Trigonal V10Ge7 from first principles

The starting structure is a guess, made by putting other elements into another crystal's structure, and relaxing or resizing it with learned potentials.

Method
r2SCAN: meta-GGA DFT (our DFT code), gave the structure
PBEsol: plane-wave DFT (our DFT code), relaxed for itself
MACE-MPA-0: machine-learned potential, relaxed for itself
HSE06: hybrid DFT (our DFT code), relaxed for itself

Computing times, on virtual CPUs of a shared AMD EPYC server
Method | k-points | One run
r2SCAN (our DFT code) | 5×5×7 | 71 s on 1 CPU
r2SCAN (VASP) | 5×5×7 | not given
PBEsol (our DFT code) | 5×5×7 | 48 s on 1 CPU
r2SCAN+SOC (our DFT code) | 5×5×7 | 88 s on 4 CPUs
HSE06 (our DFT code) | 5×5×7 | 57 s on 12 CPUs
HISS (our DFT code) | 5×5×7 | 59 s on 12 CPUs
MACE-MPA-0 | n/a | under 1 s on 1 CPU
One run is the wall time to compute the 17-atom cell from scratch, at fixed geometry with those k-points, plus any analysis of its bands, orbitals and charges, which differs between methods.

HSE06 tends to make a metal's bands too wide and its moments too large, so a GGA is often nearer to measurement. The density of states is a broadened average over interpolated bands, and can be 20% or more from the value at the Fermi level itself. The k-mesh alone can make changes of about 3% in the density of states, so its trend here is hardly resolved.

Structure
The crystal is trigonal, P-31m (No. 162), with a = 7.358 Å, c = 5.013 Å. Its sites are V 2c (1/3, 2/3, 0), 2d (1/3, 2/3, 1/2), 6k (0, 0.2642, 0.273); Ge 1a (0, 0, 0), 6k (0, 0.6097, 0.245).

Stability
At 0 K, PBEsol finds no imaginary vibration at the zone centre.

Properties
Property | r2SCAN | PBEsol | MACE-MPA-0 | HSE06
Formation energy (eV/atom) | −0.364 | −0.399 | −0.299 | −0.415
Bulk modulus (GPa) | n/a | 185 | 154 | n/a
Density of states within 0.4 eV of E_F (states/eV per atom) | 0.73 | 0.79 | n/a | 0.50
Shear modulus (GPa) | n/a | 104 | 77 | n/a